Relaxed structures: Fm-3m Cs2GeF6(111) on P63mc ZnO(10-10)

1 cell of Cs2GeF6(111) on 2 of ZnO(10-10), with [10-1] along [1-21-3]; the film is strained by +3.5% and −3.9% in the plane and +0.5% along its normal. The learned potential PET-MAD placed the film on the substrate, for up to three pairs of terminations. DFT then relaxed up to 6 Å on each side of the interface, with the rest of the substrate held and the rest of the film rigid, and the same atoms of each slab alone.

The interface (8 Cs, 24 F, 4 Ge, 32 O and 32 Zn atoms), relaxed in r2SCAN+rVV10:
100
Lattice="3.232 5.2019 0 -3.232 5.2019 0 0 0 53.76" pbc="T T F"
O -1.619 3.217 6.623
O 1.613 3.217 6.623
Zn -1.623 5.027 6.946
Zn 1.609 5.027 6.946
Zn -0.003 2.608 7.425
Zn -0.003 7.809 7.425
O -0.007 0.644 7.551
O -0.007 5.846 7.551
O -0.001 3.235 9.381
O -0.001 8.436 9.381
Zn -0.002 5.194 9.454
Zn -0.002 10.396 9.454
Zn -1.617 2.624 10.299
Zn 1.615 2.625 10.299
O -1.617 5.846 10.33
O 1.615 5.846 10.33
O -1.616 3.228 12.184
O 1.616 3.228 12.184
Zn -1.616 5.204 12.184
Zn 1.616 5.204 12.184
O 0 0.627 13.117
Zn 0 2.603 13.117
O 0 5.829 13.117
Zn 0 7.805 13.117
Zn 0 0.002 14.983
O 0 3.228 14.983
Zn 0 5.204 14.983
O 0 8.43 14.983
Zn -1.616 2.603 15.916
Zn 1.616 2.603 15.916
O -1.616 5.829 15.916
O 1.616 5.829 15.916
O -1.616 3.228 17.782
O 1.616 3.228 17.782
Zn -1.616 5.204 17.782
Zn 1.616 5.204 17.782
O 0 0.627 18.715
Zn 0 2.603 18.715
O 0 5.829 18.715
Zn 0 7.805 18.715
Zn 0 0.002 20.581
O 0 3.228 20.581
Zn 0 5.204 20.581
O 0 8.43 20.581
Zn -1.616 2.603 21.514
Zn 1.616 2.603 21.514
O -1.616 5.829 21.514
O 1.616 5.829 21.514
O -1.603 3.226 23.391
O 1.602 3.226 23.391
Zn -1.636 5.204 23.375
Zn 1.635 5.204 23.375
O -0.001 5.844 24.228
O -0.001 0.609 24.322
Zn -0.001 2.565 24.311
Zn -0.001 7.81 24.281
Zn -0.001 5.185 26.069
O -0.001 3.205 26.243
O -0.001 8.421 26.185
Zn -0.001 10.397 26.273
Zn -1.595 7.644 26.923
Zn 1.593 7.644 26.923
O -1.573 5.78 27.009
O 1.571 5.779 27.01
F -1.281 7.929 29.249
Cs -0.002 5.048 29.341
F 1.277 7.928 29.251
F -0.001 10.151 29.446
Ge -0.002 8.635 30.35
F -0.004 7.128 31.338
F -1.956 4.075 31.462
F 1.951 4.076 31.46
Cs -0.002 1.724 31.679
Cs -0.015 8.524 34.221
F 1.914 6.188 34.449
F 0.101 3.107 34.461
F -1.989 6.034 34.471
Ge -0.002 1.641 35.51
F -0.103 0.175 36.558
F 1.317 2.296 36.57
F -1.246 2.449 36.55
Cs 0.012 5.163 36.8
Cs -0.015 1.588 39.346
F 1.243 4.301 39.597
F -1.318 4.454 39.575
F 0.101 6.575 39.587
Ge -0.002 5.109 40.636
F -0.103 3.643 41.684
F 1.316 5.764 41.696
F -1.246 5.917 41.676
Cs 0.012 8.631 41.926
Cs -0.005 5.038 44.475
F -1.278 7.835 44.766
F 1.283 7.826 44.791
F 0.008 10.033 44.776
Ge -0.004 8.566 45.837
F 1.93 4.118 46.839
F -1.951 4.108 46.861
F -0.022 7.087 46.855
Cs 0.009 1.698 47.065

The strained slab of Fm-3m Cs2GeF6(111) alone (8 Cs, 24 F and 4 Ge atoms), relaxed in r2SCAN+rVV10:
36
Lattice="3.232 5.2019 0 -3.232 5.2019 0 0 0 32" pbc="T T F"
Cs -0.024 5.072 7.009
F -1.318 7.859 7.23
F 1.265 7.853 7.227
F -0.022 10.084 7.22
Ge -0.023 8.608 8.241
F -1.97 4.141 9.293
F 1.933 4.146 9.301
F -0.024 7.143 9.305
Cs -0.014 1.736 9.596
Cs -0.018 8.547 12.146
F 0.098 3.13 12.387
F -1.991 6.057 12.397
F 1.911 6.211 12.375
Ge -0.004 1.664 13.436
F -0.105 0.198 14.484
F 1.314 2.319 14.496
F -1.248 2.472 14.476
Cs 0.009 5.186 14.726
Cs -0.018 1.611 17.272
F 1.241 4.324 17.523
F -1.321 4.477 17.501
F 0.098 6.598 17.513
Ge -0.004 5.132 18.562
F -0.105 3.666 19.61
F 1.314 5.787 19.622
F -1.248 5.94 19.602
Cs 0.009 8.654 19.852
Cs -0.008 5.061 22.401
F 1.281 7.849 22.716
F -1.281 7.858 22.692
F 0.006 10.056 22.701
Ge -0.007 8.588 23.762
F -1.953 4.131 24.787
F 1.927 4.141 24.765
F -0.024 7.11 24.781
Cs 0.006 1.721 24.991
